Relaxed structures: amorphous SiO2/HfO2 with an oxide layer of 75% Yb and 25% Dy

Each slab has the added oxide between SiO2 below and HfO2 above. Learned potentials melted, quenched and relaxed it. DFT then relaxed only its middle, for up to 12 steps.

A slab (Dy2Hf24O108Si24Yb6), relaxed in r2SCAN:
164
Lattice="10.5 0 0 0 10.5 0 0 0 29" pbc="T T F"
O 4.816 9.271 5.234
O 5.303 1.534 5.361
O 7.318 10.379 5.446
O 2.946 6.941 5.458
O 1.127 8.597 5.548
O 5.71 4.229 5.662
Si 5.718 0.02 5.808
O 1.994 0.681 5.878
O 5.503 6.865 5.942
O 0.053 6.23 6.025
Si 4.252 7.87 5.95
Si 1.434 7.113 6.143
Si 5.011 2.874 6.243
O 3.381 3.003 6.209
O 7.854 5.862 6.16
O 9.991 10.393 6.152
O 0.699 2.908 6.318
O 8.59 2.023 6.435
Si 6.28 5.552 6.449
Si 1.025 9.971 6.377
Si 8.499 0.38 6.458
Si 2.096 2.129 6.634
Si 9.253 5.872 6.993
Si 9.8 2.844 7.165
O 5.594 0.103 7.431
O 3.852 8.416 7.417
O 9.397 4.352 7.531
O 5.571 2.79 7.787
O 1.685 7.072 7.763
O 1.512 9.627 7.907
O 8.112 10.235 7.901
O 6.005 5.307 8.05
O 2.183 1.842 8.238
O 9.069 6.907 8.256
Si 2.499 8.381 8.299
O 10.091 1.973 8.502
Si 6.66 10.375 8.613
Si 5.738 3.947 8.926
O 6.341 8.886 9.13
Si 1.022 2.216 9.315
O 4.278 4.135 9.621
O 6.382 0.905 9.806
O 0.911 3.758 9.832
Si 9.112 6.872 9.886
O 2.887 8.222 9.866
O 6.798 3.662 10.108
O 10.162 8.07 10.251
O 9.443 5.369 10.412
O 1.408 1.341 10.65
Si 6.421 8.279 10.589
O 7.757 7.389 10.668
O 5.204 7.319 10.93
Si 0.049 4.348 11.092
Si 3.843 4.457 11.153
O 3.172 5.922 11.236
Si 3.587 7.495 11.16
Si 5.722 0.712 11.273
O 4.082 0.833 11.353
O 6.138 9.613 11.631
Si 2.683 1.625 11.714
O 2.909 3.227 11.659
Si 6.549 3.564 11.742
Si 10.2 8.773 11.71
O 0.86 5.39 12.033
O 1.002 9.625 12.039
O 6.325 1.946 12.129
O 10.161 3.081 12.08
O 5.169 4.355 12.068
O 9.066 9.927 12.152
O 3.474 8.355 12.516
O 7.679 4.202 12.611
O 9.895 7.517 12.73
Hf 10.455 0.95 12.824
O 2.008 1.204 13.124
Si 0.453 6.34 13.262
Yb 5.255 8.768 13.729
O 8.962 1.581 14.055
Yb 8.989 3.777 14.05
O 1.516 7.179 14.108
Yb 2.095 9.25 14.225
O 6.765 10.234 14.26
O 10.291 5.419 14.417
Hf 8.684 9.532 14.368
O 0.106 10.173 14.372
O 5.849 6.98 14.553
O 8.654 7.694 15.191
O 4.038 9.472 15.188
O 7.856 4.644 15.628
Yb 7.167 1.271 15.704
Hf 7.09 6.53 15.878
Yb 0.105 7.07 15.999
O 8.485 10.286 16.132
O 1.496 8.659 16.24
O 6.739 8.037 17.316
O 6.278 2.83 17.353
Dy 4.626 9.477 17.405
O 6.447 0.245 17.546
O 9.871 2.906 17.514
O 10.008 5.662 17.532
O 3.111 2.854 17.606
O 6.266 5.535 17.59
O 2.782 0.089 17.717
O 3.068 5.476 17.659
O 9.806 8.219 17.711
Yb 8.166 4.135 17.834
Dy 1.226 4.075 17.882
O 9.93 0.197 17.998
Hf 4.664 4.065 18.045
Hf 1.057 9.542 18.002
Hf 8.188 9.472 18.058
O 4.541 7.848 18.878
O 1.372 7.899 19.109
Hf 2.945 1.483 19.21
Hf 6.361 1.534 19.219
Hf 9.893 1.712 19.247
Hf 9.864 6.794 19.24
Hf 6.381 6.857 19.178
Hf 2.94 6.64 19.267
O 1.198 2.635 19.434
O 8.065 2.663 19.387
O 4.729 2.754 19.531
O 8.079 7.976 19.493
O 4.687 0.205 19.605
O 8.185 5.488 19.583
O 8.018 0.16 19.688
O 1.13 5.447 19.688
O 4.719 5.407 19.696
O 1.249 0.164 19.756
O 2.911 1.343 21.323
O 6.407 1.339 21.325
O 9.912 1.338 21.329
O 2.913 6.592 21.331
O 6.409 6.589 21.334
O 9.909 6.588 21.334
O 2.906 4.066 21.526
O 6.407 4.064 21.525
O 9.912 4.061 21.525
O 2.907 9.317 21.529
O 6.41 9.311 21.524
O 9.909 9.313 21.52
Hf 1.159 5.177 21.818
Hf 4.658 5.179 21.819
Hf 8.161 5.178 21.816
Hf 1.158 10.429 21.81
Hf 4.66 10.426 21.811
Hf 8.158 10.427 21.811
Hf 2.908 2.589 22.911
Hf 6.407 2.591 22.909
Hf 9.909 2.592 22.912
Hf 2.908 7.842 22.915
Hf 6.41 7.84 22.916
Hf 9.909 7.844 22.913
O 1.166 1.296 23.284
O 4.66 1.296 23.283
O 8.152 1.299 23.281
O 1.157 3.736 23.344
O 4.655 3.736 23.339
O 8.16 3.738 23.336
O 1.165 6.549 23.287
O 4.659 6.546 23.293
O 8.161 6.548 23.289
O 1.155 8.989 23.338
O 4.66 8.986 23.337
O 8.16 8.99 23.337

A slab (Dy2Hf24O108Si24Yb6), relaxed in r2SCAN:
164
Lattice="10.5 0 0 0 10.5 0 0 0 29" pbc="T T F"
O 3.835 1.949 5.157
O 5.42 7.312 5.155
O 4.566 9.791 5.239
O 7.179 9.641 5.317
O 4.214 4.76 5.404
O 2.009 0.063 5.59
O 0.617 8.298 5.647
O 9.753 10.49 5.648
O 2.869 7.014 5.694
Si 5.799 8.831 5.721
Si 3.579 0.453 5.8
O 0.619 5.64 5.783
Si 4.319 6.324 5.899
O 7.817 1.751 6.006
Si 3.627 3.347 6.002
Si 8.202 0.136 6.129
Si 0.658 9.84 6.145
O 2.006 3.444 6.18
Si 1.352 7.005 6.243
O 9.778 3.491 6.29
Si 0.667 4.243 6.613
Si 8.435 2.931 6.99
O 5.976 8.555 7.314
O 3.978 0.544 7.378
O 4.425 3.103 7.398
O 7.401 4.099 7.513
O 4.625 6.351 7.501
O 8.092 10.269 7.723
O 0.725 9.852 7.754
O 1.272 7.04 7.876
Si 4.677 1.736 8.236
O 0.771 4.534 8.211
Si 5.634 7.336 8.327
O 8.822 2.155 8.357
O 6.238 1.427 8.56
Si 7.788 0.97 8.772
O 6.863 6.361 8.777
Si 7.261 4.796 8.937
Si 0.959 5.925 9.033
Si 1.337 10.071 9.256
O 1.494 1.171 9.504
O 2.87 9.403 9.473
O 3.998 1.854 9.68
O 6.094 4.05 9.747
O 5.069 7.99 9.718
O 8.573 4.837 9.87
O 2.235 5.941 10.067
O 10.335 6.39 10.121
O 7.841 0.304 10.233
O 0.464 9.341 10.369
Si 2.595 1.881 10.484
Si 3.832 8.78 10.6
O 2.229 3.459 10.72
Dy 6.954 9.06 11.007
Si 8.703 6.007 11.054
Si 5.937 4.693 11.228
Si 2.781 4.882 11.19
O 4.367 5.086 11.277
O 6.935 5.991 11.394
O 8.706 7.685 11.379
Yb 0.719 7.767 11.576
O 4.836 9.572 11.601
O 3.035 7.93 11.765
O 2.726 1.17 11.887
O 6.339 3.654 12.374
O 9.29 5.494 12.508
O 2.163 5.226 12.686
O 6.52 8.474 13.15
Hf 4.515 8.314 13.466
Yb 8.297 7.416 13.625
O 10.461 8.014 13.593
Yb 2.921 1.141 13.916
O 4.463 5.829 13.87
Si 2.873 5.592 14.144
Hf 5.809 4.071 14.216
O 0.857 0.747 14.305
Dy 9.174 4.324 14.412
O 7.227 5.745 14.428
O 2.335 7.155 14.44
O 3.539 9.71 14.358
O 4.402 2.732 14.502
Si 0.737 7.417 14.875
O 7.411 3.25 15.189
O 0.062 5.97 15.235
O 2.451 4.653 15.381
O 0.109 3.012 15.486
O 4.933 7.981 15.495
Si 0.751 1.488 15.703
O 8.071 7.726 15.816
Hf 6.33 6.734 16.019
O 2.339 1.676 16.137
O 5.522 4.799 16.161
O 0.778 8.277 16.226
Yb 2.984 8.638 16.492
Yb 3.895 3.225 16.568
O 9.086 4.811 16.818
O 10.34 0.809 16.904
Hf 0.783 4.45 16.896
Hf 7.294 3.894 17.106
O 3.154 6.878 17.449
Yb 9.458 7.049 17.357
O 5.672 2.782 17.715
O 8.221 2.311 17.86
O 2.413 3.839 17.881
O 6.93 6.151 17.876
O 0.692 5.997 18.103
Si 9.642 1.645 18.16
O 0.245 2.828 18.429
O 2.645 9.64 18.428
O 5.834 9.669 18.576
O 9.383 8.626 18.817
Hf 2.56 6.253 19.196
O 9.433 0.511 19.314
O 4.266 5.086 19.29
O 3.892 1.763 19.52
Hf 2.038 2.714 19.544
Hf 0.646 9.598 19.534
Hf 7.655 9.662 19.483
Hf 5.707 2.558 19.673
Hf 5.803 6.184 19.657
Hf 4.228 9.604 19.686
O 4.239 7.672 19.813
O 1.482 0.828 20.148
O 6.705 4.348 20.056
O 1.541 7.928 20.121
O 6.814 0.959 20.157
O 1.799 4.515 20.223
O 7.01 7.925 20.176
O 0.248 2.666 21.761
O 5.494 2.682 21.76
O 0.252 6.169 21.762
O 5.497 6.172 21.76
O 0.245 9.675 21.756
O 5.495 9.669 21.753
O 8.027 6.17 21.949
O 2.772 9.674 21.948
O 2.772 2.676 21.959
O 8.022 2.675 21.955
O 2.775 6.173 21.956
O 8.019 9.671 21.959
Hf 1.657 0.923 22.242
Hf 6.91 0.924 22.241
Hf 1.659 4.424 22.247
Hf 6.906 4.424 22.245
Hf 1.659 7.924 22.239
Hf 6.908 7.919 22.241
Hf 4.243 2.675 23.346
Hf 9.493 2.671 23.343
Hf 4.244 6.174 23.345
Hf 9.492 6.17 23.343
Hf 4.243 9.673 23.336
Hf 9.495 9.671 23.341
O 0.286 0.919 23.715
O 5.535 0.925 23.708
O 0.286 4.419 23.717
O 5.537 4.427 23.72
O 0.286 7.926 23.709
O 5.537 7.924 23.712
O 3.096 0.922 23.767
O 8.346 0.924 23.769
O 3.095 4.427 23.776
O 8.345 4.424 23.771
O 3.096 7.928 23.766
O 8.346 7.917 23.769

A slab (Dy2Hf24O108Si24Yb6), relaxed in r2SCAN:
164
Lattice="10.5 0 0 0 10.5 0 0 0 29" pbc="T T F"
O 3.696 0.195 5.168
O 1.957 2.213 5.205
O 0.95 10.071 5.254
O 6.264 9.827 5.368
O 7.103 7.134 5.541
Si 2.177 0.62 5.628
O 6.562 4.452 5.636
O 9.173 5.46 5.631
O 8.821 9.131 5.551
O 1.336 4.87 5.722
O 0.394 7.495 5.883
Si 5.102 0.3 6.024
O 3.919 3.954 5.98
Si 7.304 8.705 5.996
Si 10.387 9.056 6.039
O 5.554 1.892 6.144
Si 2.313 3.588 6.072
Si 7.601 5.665 6.078
Si 0.138 5.901 6.232
Si 5.445 3.518 6.438
O 2.238 0.575 7.236
O 4.855 10.169 7.508
O 2.057 3.175 7.619
O 6.982 8.707 7.609
O 10.259 9.547 7.581
O 7.612 5.646 7.7
O 0.058 5.784 7.847
O 5.776 3.847 8.028
Si 1.889 1.726 8.304
O 4.657 7.613 8.414
Si 5.565 8.991 8.374
O 0.335 1.472 8.7
Si 6.919 4.729 8.832
O 2.111 7.038 8.91
Si 10.296 10.442 8.91
Si 0.822 6.08 9.24
O 3.051 1.548 9.372
O 7.987 3.804 9.612
Si 3.603 7.022 9.558
O 8.886 0.205 9.689
O 6.25 5.741 9.894
O 5.85 9.54 9.859
O 1.349 4.718 9.98
O 0.824 9.742 9.988
O 3.737 5.524 10.213
O 10.352 6.854 10.299
Si 3.381 1.649 10.926
O 3.684 7.953 10.901
Si 2.606 4.663 11.038
Si 8.755 0.693 11.25
O 4.896 1.148 11.218
Si 8.334 3.775 11.214
O 3.198 3.182 11.336
Si 5.841 10.325 11.261
Si 6.634 5.904 11.459
O 7.938 6.87 11.479
O 8.708 2.272 11.561
O 9.536 4.777 11.602
Si 9.498 6.413 11.62
Si 1.039 10.103 11.57
O 2.327 0.652 11.652
O 7.341 0.106 11.755
O 10.079 0.193 12.041
O 7.022 4.404 11.978
O 5.508 6.643 12.306
Si 4.494 7.885 12.325
O 5.19 9.376 12.41
O 2.192 5.158 12.514
O 1.522 9.067 12.661
O 9.976 7.105 12.979
Dy 1.624 7.037 13.679
O 3.636 7.908 13.657
Yb 3.203 10.215 13.868
O 2.412 1.689 14.065
Hf 2.035 3.632 14.442
O 0.082 4.127 14.577
Yb 8.943 8.037 14.823
O 8.219 0.791 14.956
O 4.874 0.402 15.2
O 2.219 5.606 15.188
O 5.825 5.452 15.401
Dy 9.612 2.318 15.483
O 0.391 7.737 15.535
O 3.671 3.404 15.599
O 8.436 6.181 15.559
O 2.123 9.866 15.638
O 8.009 3.647 15.982
Si 7.249 5.12 16.019
Hf 6.667 0.374 16.117
Yb 3.115 1.428 16.277
O 1.22 2.62 16.251
Yb 0.212 5.608 16.297
O 7.863 9.051 16.332
Yb 3.964 5.229 16.511
Hf 1.393 8.816 17.188
O 6.818 1.809 17.628
O 1.956 4.952 17.669
O 7 5.021 17.657
O 2.773 7.402 17.695
O 5.809 10.087 17.762
O 9.718 1.947 17.892
O 9.867 4.41 17.922
O 9.829 7.031 17.884
O 2.702 10.068 18.133
O 2.921 2.296 18.198
O 6.411 7.511 18.209
Hf 8.287 8.356 18.241
O 10.322 9.652 18.213
Hf 1.106 3.17 18.321
Hf 8.092 3.334 18.265
Yb 4.495 8.589 18.461
O 4.501 5.131 18.646
Hf 6.272 0.703 19.442
Hf 2.648 5.914 19.43
Hf 6.258 5.925 19.415
O 8.012 9.964 19.414
Hf 9.699 0.641 19.454
Hf 3.117 0.878 19.604
Hf 9.862 5.801 19.567
O 8.041 4.649 19.801
O 1.049 1.627 19.877
O 8.08 1.953 19.929
O 1.092 4.504 19.907
O 4.765 2.026 19.987
O 1.079 7.125 19.96
O 4.497 7.133 20.035
O 8.234 7.188 19.963
O 4.625 10.033 19.955
O 9.846 0.75 21.616
O 2.843 0.75 21.614
O 6.347 0.75 21.614
O 2.85 6.001 21.614
O 6.352 6 21.611
O 9.848 5.999 21.613
O 2.851 3.278 21.814
O 6.353 3.279 21.811
O 9.851 3.278 21.813
O 2.85 8.529 21.809
O 6.349 8.528 21.806
O 9.851 8.528 21.809
Hf 1.099 2.166 22.1
Hf 4.603 2.168 22.099
Hf 8.101 2.166 22.101
Hf 1.1 7.417 22.096
Hf 4.599 7.417 22.094
Hf 8.1 7.416 22.094
Hf 2.852 4.752 23.201
Hf 6.353 4.755 23.199
Hf 9.851 4.752 23.201
Hf 2.849 10.004 23.199
Hf 6.348 10.001 23.198
Hf 9.848 10.002 23.199
O 1.097 0.798 23.573
O 4.597 0.799 23.571
O 8.098 0.799 23.575
O 1.1 3.606 23.628
O 4.604 3.608 23.625
O 8.101 3.609 23.625
O 1.101 6.047 23.569
O 4.603 6.048 23.568
O 8.1 6.051 23.572
O 1.099 8.857 23.621
O 4.6 8.857 23.622
O 8.097 8.858 23.618

A slab (Dy2Hf24O108Si24Yb6), relaxed in r2SCAN:
164
Lattice="10.5 0 0 0 10.5 0 0 0 29" pbc="T T F"
O 8.274 3.358 5.096
O 6.327 1.685 5.178
O 5.627 4.313 5.412
O 10.084 5.055 5.506
O 4.597 10.316 5.538
O 1.891 0.118 5.637
Si 6.782 3.162 5.668
O 0.167 2.249 5.811
O 9.786 10.264 5.938
Si 9.652 3.538 5.952
O 1.067 7.062 5.958
O 9.02 7.674 5.978
O 7.184 9.766 6.04
Si 5.993 0.391 6.106
O 3.271 8.268 6.178
Si 0.534 0.724 6.34
O 3.303 5.57 6.253
Si 10.114 6.482 6.316
Si 3.222 9.884 6.258
Si 8.67 9.215 6.468
Si 4.653 4.762 6.677
Si 2.508 6.942 6.67
O 6.888 3.154 7.296
O 4.352 3.371 7.514
O 9.363 3.619 7.536
O 5.704 0.952 7.629
O 5.41 5.811 7.643
O 3.261 10.345 7.81
O 9.987 6.098 7.908
O 0.81 0.624 7.97
Si 5.638 2.513 8.103
O 8.748 9.251 8.09
O 2.224 7.022 8.262
Si 9.175 4.836 8.574
O 6.569 7.898 8.588
O 7.698 5.417 8.838
Si 6.348 6.304 8.843
Si 2.168 0.381 8.86
Si 7.674 8.891 9.201
Si 2.574 8.021 9.566
O 5.56 2.542 9.7
O 4.138 8.557 9.697
O 1.788 9.461 9.664
O 2.405 1.554 9.874
O 6.64 9.909 9.909
O 9.806 4.408 9.986
O 8.713 8.3 10.293
O 5.965 6.267 10.45
Si 5.199 9.457 10.579
O 2.126 7.106 10.807
O 4.681 0.401 11.084
Si 5.119 2.003 11.189
Si 2.246 2.047 11.417
O 1.097 3.155 11.441
Si 10.314 4.156 11.507
O 3.717 2.653 11.732
O 5.486 8.472 11.846
Si 6.128 6.962 11.936
Si 8.734 8.521 11.861
O 0.317 5.612 12.117
O 6.235 2.408 12.226
Si 1.839 6.264 12.17
O 8.327 10.038 12.313
O 9.22 3.477 12.439
O 7.704 7.372 12.436
O 2.814 5.065 12.542
O 1.952 0.952 12.609
O 10.087 8.265 12.709
O 5.531 6.05 13.07
O 2.147 7.326 13.399
Yb 7.541 3.204 13.557
Yb 1.373 9.314 13.582
Si 8.635 10.44 13.859
O 10.194 0.144 14.225
O 8.13 5.405 14.229
Yb 3.832 5.7 14.227
O 7.645 1.124 14.352
Yb 9.173 7.287 14.434
Yb 2.385 2.032 14.517
O 8.077 9.185 14.855
O 3.665 3.658 15.023
O 2.407 10.448 15.242
O 0.409 8.232 15.435
Si 7.306 5.343 15.617
O 6.859 3.791 15.685
O 5.205 1.156 15.849
O 5.869 6.131 15.801
Hf 6.842 0.025 16.029
O 0.938 2.12 16.058
O 3.333 6.771 16.172
O 5.273 9.054 16.288
Yb 0.206 10.401 16.383
O 8.341 6.288 16.546
O 8.76 0.801 16.716
Dy 4.822 3.196 16.782
Hf 3.791 10.402 16.795
Hf 4.98 7.15 17.201
Dy 1.446 7.269 17.175
O 3.197 1.696 17.459
O 2.363 9.176 17.69
O 2.754 4.178 17.846
Hf 1.419 2.564 17.899
O 9.928 8.808 17.916
O 6.722 0.373 17.987
O 9.907 3.272 18.112
O 6.698 3.031 18.202
O 6.75 8.037 18.163
Hf 8.636 7.249 18.349
Hf 8.305 1.858 18.361
O 5.237 5.455 18.481
O 10.489 6.17 18.545
O 0.517 0.809 18.59
O 4.475 10.14 18.785
O 3.108 6.898 18.937
O 8.128 5.691 19.491
Hf 6.517 9.58 19.497
Hf 6.564 4.379 19.624
Hf 9.948 4.568 19.619
Hf 3.281 4.903 19.553
Hf 3.161 8.862 19.597
Hf 10.082 9.86 19.652
O 8.394 0.49 19.791
O 1.375 3.738 19.969
O 4.735 3.591 20.15
O 8.415 8.479 20.079
O 8.345 3.264 20.16
O 5.007 8.303 20.233
O 1.225 8.72 20.18
O 3.087 4.552 21.759
O 6.589 4.556 21.761
O 10.08 4.556 21.761
O 3.087 9.801 21.754
O 6.588 9.805 21.756
O 10.079 9.805 21.756
O 3.091 2.026 21.95
O 6.592 2.028 21.956
O 10.09 2.029 21.953
O 3.09 7.275 21.952
O 6.59 7.277 21.956
O 10.089 7.278 21.954
Hf 1.341 3.141 22.242
Hf 4.841 3.141 22.241
Hf 8.34 3.146 22.244
Hf 1.34 8.389 22.238
Hf 4.842 8.39 22.239
Hf 8.339 8.395 22.242
Hf 3.091 0.553 23.337
Hf 6.591 0.555 23.341
Hf 10.089 0.556 23.34
Hf 3.09 5.804 23.342
Hf 6.591 5.805 23.346
Hf 10.089 5.806 23.345
O 1.339 4.51 23.713
O 4.84 4.51 23.715
O 8.338 4.512 23.723
O 1.338 9.76 23.707
O 4.839 9.759 23.71
O 8.338 9.761 23.717
O 1.342 1.701 23.767
O 4.84 1.7 23.767
O 8.341 1.703 23.768
O 1.341 6.952 23.767
O 4.839 6.952 23.769
O 8.341 6.954 23.77

A slab (Dy2Hf24O108Si24Yb6), relaxed in r2SCAN:
164
Lattice="10.5 0 0 0 10.5 0 0 0 29" pbc="T T F"
O 10.432 10.447 5.119
O 2.629 0.649 5.22
O 0.204 5.222 5.217
O 7.85 9.579 5.242
O 2.8 4.302 5.337
O 0.784 2.546 5.397
O 5.471 4.987 5.449
O 8.093 5.905 5.408
O 6.049 7.687 5.601
O 9.876 7.841 5.571
O 5.212 10.276 5.616
Si 1.084 0.961 5.701
Si 1.238 4.073 5.798
Si 9.383 9.387 5.812
O 4.524 2.376 5.932
Si 6.55 6.152 5.915
Si 9.622 6.257 5.918
Si 4.257 4.004 6.032
Si 6.425 9.243 6
Si 4.026 0.804 6.088
O 1.032 0.646 7.288
O 1.184 4.244 7.41
O 9.28 9.691 7.417
O 6.723 6.075 7.51
O 9.85 6.064 7.536
O 3.598 0.367 7.622
O 4.113 4.438 7.589
O 6.734 9.429 7.602
Si 2.177 0.593 8.411
Si 0.467 5.274 8.43
Si 8.024 10.09 8.366
O 7.815 1.216 8.456
O 5.628 2.714 8.736
O 2.763 2.196 8.846
Si 4.038 3.276 8.796
Si 6.678 6.15 9.157
O 10.165 4.197 9.324
O 1.585 5.978 9.383
Si 6.867 2.034 9.52
O 2.004 10.064 9.581
O 5.813 7.433 9.677
O 8.339 9.428 9.791
O 8.154 5.959 9.888
O 3.641 4.247 10.088
O 7.795 3.128 10.23
O 6.104 4.956 10.169
Si 2.342 5.135 10.579
O 6.217 1.065 10.66
O 0.006 1.931 10.802
Si 10.431 3.518 10.757
Si 7.745 4.649 10.883
O 3.833 8.617 10.902
Si 2.826 9.892 10.98
Si 5.348 7.989 11.15
O 3.671 0.72 11.301
O 1.347 4.104 11.303
Si 8.043 9.225 11.353
O 6.421 9.15 11.551
O 9.306 4.334 11.674
O 2.942 6.063 11.731
Si 5.122 1.209 11.866
O 1.584 9.692 12.002
O 8.587 0.109 12.142
Yb 4.909 4.88 12.1
O 8.784 7.998 12.052
O 5.014 2.736 12.318
O 5.402 6.996 12.417
O 7.178 4.713 12.475
Yb 0.374 0.979 12.569
Dy 2.158 7.747 12.995
O 5.446 0.522 13.309
O 10.241 2.714 13.51
O 3.643 8.951 13.615
Si 8.139 0.368 13.717
Hf 8.733 3.808 13.685
O 7.636 1.893 13.917
Yb 8.953 7.483 14.044
O 4.859 4.447 14.167
O 7.45 9.527 14.301
O 9.648 0.335 14.384
Yb 5.53 2.499 14.542
O 10.015 5.447 14.499
Hf 5.307 9.201 14.472
O 0.23 8.5 14.554
O 2.041 6.487 14.745
O 1.616 0.257 15.045
O 1.696 3.875 15.202
Si 1.016 5.319 15.197
Si 0.235 9.962 15.273
O 7.4 4.019 15.351
Yb 5.768 5.816 15.381
O 7.657 6.983 15.554
O 4.811 7.666 15.721
O 4.756 10.331 15.924
O 3.939 2.343 16.105
Hf 3.005 0.472 16.606
O 3.988 5.237 16.837
Yb 2.961 7.176 16.764
O 10.072 9.968 16.766
Hf 2.718 3.651 16.908
O 1.147 5.618 16.876
O 6.65 1.9 17.095
O 2.133 9.159 17.212
O 1.679 1.921 17.323
Hf 7.699 3.738 17.334
O 6.496 5.566 17.37
O 7.292 9.121 17.351
O 9.191 2.343 17.616
Hf 7.883 7.14 17.578
Hf 8.128 0.411 17.665
O 8.977 5.21 17.903
O 9.707 7.595 18.218
O 4.125 0.525 18.376
O 4.253 7.201 18.512
Hf 0.529 9.127 18.537
Dy 5.313 9.088 18.488
Hf 0.308 1.909 18.747
Hf 0.213 5.749 18.686
Hf 5.324 2.074 18.795
O 3.941 3.598 18.792
Hf 5.057 5.382 18.775
O 6.553 3.718 18.994
O 9.494 0.192 19.053
O 1.105 3.85 19.083
O 1.503 7.299 19.083
O 6.754 0.502 19.194
O 1.464 0.287 19.277
O 6.921 7.308 19.331
O 5.408 9.175 20.66
O 0.25 2.043 20.849
O 0.215 5.645 20.761
O 5.408 5.687 20.787
O 0.24 8.931 20.826
O 2.742 9.041 20.899
O 2.759 1.923 21.044
O 5.554 2.075 20.956
O 2.82 5.579 20.958
Hf 6.746 0.236 21.192
Hf 1.919 3.787 21.186
O 8.014 5.279 21.248
Hf 1.713 7.241 21.205
Hf 1.631 0.237 21.269
Hf 6.955 7.106 21.375
O 7.99 9.131 21.419
O 8.065 1.647 21.844
Hf 6.867 3.584 22.334
Hf 4.229 9.014 22.313
Hf 9.593 5.465 22.432
Hf 4.349 5.715 22.467
Hf 9.651 8.806 22.47
Hf 4.281 1.828 22.566
Hf 9.826 2.128 22.565
O 3.506 3.792 22.637
O 0.59 3.791 22.712
O 5.578 7.544 22.75
O 5.524 0.051 22.762
O 0.399 7.217 22.774
O 3.086 7.332 22.803
O 2.975 0.174 22.875
O 10.498 0.202 22.918
O 8.459 7.157 22.893
O 8.677 3.737 23.274
O 6.037 5.07 23.254
O 5.807 2.518 23.574

A slab (Dy2Hf24O108Si24Yb6), relaxed in r2SCAN:
164
Lattice="10.5 0 0 0 10.5 0 0 0 29" pbc="T T F"
O 8.019 7.15 5.273
O 6.321 9.27 5.379
O 5.318 6.712 5.525
O 8.17 0.663 5.729
O 4.869 4.063 5.666
O 5.598 1.404 5.901
O 0.346 6.641 5.921
Si 6.573 7.713 5.851
O 3.066 2.214 6.079
Si 6.651 0.181 6.165
O 2.818 5.676 6.172
O 0.367 1.914 6.317
Si 4.449 5.534 6.266
Si 9.285 6.987 6.312
Si 4.62 2.615 6.398
O 8.524 3.012 6.498
Si 9.27 1.555 6.594
O 1.88 10.378 6.644
Si 1.857 1.486 6.876
Si 1.638 6.504 6.922
O 9.398 8.479 6.964
O 8.886 5.684 7.194
O 2.342 7.92 7.242
O 6.735 7.722 7.471
Si 8.494 4.187 7.611
O 6.513 10.289 7.764
O 9.37 0.597 7.917
O 4.791 5.529 7.861
Si 1.972 9.331 7.877
O 4.869 2.918 8
Si 9.541 9.507 8.22
O 7.057 4.287 8.311
O 1.124 5.967 8.389
O 2.27 1.735 8.464
O 9.59 3.572 8.639
Si 6.81 8.898 8.581
Si 5.484 4.293 8.655
O 0.569 9.319 8.713
O 3.149 9.835 8.869
O 8.336 8.99 9.134
Si 2.706 0.751 9.626
O 2.662 7.509 9.84
Si 1.863 6.145 9.891
O 6.016 8.745 9.991
Si 9.315 3.497 10.27
O 5.367 4.355 10.279
O 2.835 4.878 10.365
O 1.415 0.67 10.648
O 3.953 1.171 10.569
O 9.015 5.046 10.662
O 8.119 2.596 10.848
O 0.243 3.04 10.956
O 0.813 6.264 11.13
Dy 3.947 8.476 11.162
Si 4.181 5.016 11.326
O 7.333 6.927 11.256
Si 6.982 8.486 11.404
O 8.289 9.372 11.549
Si 0.985 1.849 11.706
O 4.418 6.531 11.714
Si 8.358 5.856 11.881
Si 3.636 1.12 12.197
Yb 6.507 3.107 12.171
O 0.508 8.698 12.25
O 2.401 2.177 12.458
Si 0.469 7.1 12.468
O 5.857 8.839 12.486
O 4.497 4.062 12.599
O 3.425 10.105 12.645
O 9.427 6.637 12.824
O 7.609 4.823 12.867
Hf 9.547 9.989 12.92
O 0.095 1.279 12.966
O 4.969 1.587 12.99
O 1.364 6.701 13.773
O 7.812 10.374 13.922
Yb 5.575 10.249 14.036
O 6.74 2.82 14.317
O 10.175 9.269 14.635
Yb 4.611 3.27 14.741
O 10.328 4.007 14.879
Hf 0.839 2.114 15.043
Dy 7.951 4.354 15.032
O 3.936 8.86 15.089
O 2.419 3.49 15.17
O 5.806 5.187 15.219
Yb 1.632 8.745 15.239
O 2.149 0.625 15.411
Hf 1.421 5.306 15.353
O 3.283 6.043 15.593
Yb 8.496 9.734 15.809
O 9.774 1.229 15.917
O 6.321 9.416 15.921
O 4.836 1.3 16.092
Si 4.713 5.772 16.265
O 0.637 7.101 16.26
Si 4.938 8.686 16.304
O 5.131 7.216 16.962
O 8.584 8.004 17.174
Hf 2.922 0.727 17.348
O 4.567 4.514 17.272
O 0.868 4.918 17.34
O 8.403 4.996 17.26
O 1.369 9.724 17.363
O 1.481 2.16 17.611
Hf 9.848 6.43 17.646
O 4.454 9.618 17.592
O 8.037 0.092 17.747
Hf 6.042 0.878 17.774
Yb 10.128 0.966 17.976
O 6.787 2.627 18.251
O 4.302 1.803 18.547
Hf 1.011 3.811 18.944
O 9.723 2.688 18.985
Hf 4.71 3.704 19.045
Hf 8.112 3.971 18.986
Hf 8.227 8.888 19.027
O 3.008 7.608 19.14
O 10.103 7.706 19.148
Hf 1.417 8.755 19.164
O 6.615 7.693 19.254
Hf 4.829 8.438 19.286
O 2.874 4.446 19.496
O 9.9 5.12 19.492
O 6.198 10.227 19.496
O 2.707 10.334 19.497
O 6.351 4.828 19.596
O 9.925 10.149 19.586
O 1.133 3.788 21.187
O 4.629 3.79 21.19
O 8.138 3.792 21.189
O 1.129 9.039 21.182
O 4.639 9.04 21.183
O 8.133 9.042 21.182
O 1.137 1.068 21.37
O 4.632 1.068 21.375
O 8.135 1.067 21.375
O 1.135 6.314 21.38
O 4.634 6.316 21.377
O 8.132 6.317 21.378
Hf 2.883 5.197 21.672
Hf 6.382 5.2 21.669
Hf 9.883 5.198 21.672
Hf 9.885 10.449 21.662
Hf 2.883 10.45 21.661
Hf 6.383 10.451 21.663
Hf 1.136 2.532 22.768
Hf 4.633 2.533 22.77
Hf 8.136 2.533 22.768
Hf 1.133 7.783 22.767
Hf 4.635 7.785 22.766
Hf 8.133 7.788 22.767
O 2.879 3.824 23.146
O 6.384 3.826 23.14
O 9.888 3.826 23.146
O 2.881 9.074 23.129
O 6.385 9.08 23.138
O 9.883 9.078 23.137
O 2.883 1.38 23.195
O 6.383 1.386 23.191
O 9.887 1.383 23.189
O 2.886 6.634 23.198
O 6.382 6.637 23.195
O 9.882 6.636 23.195
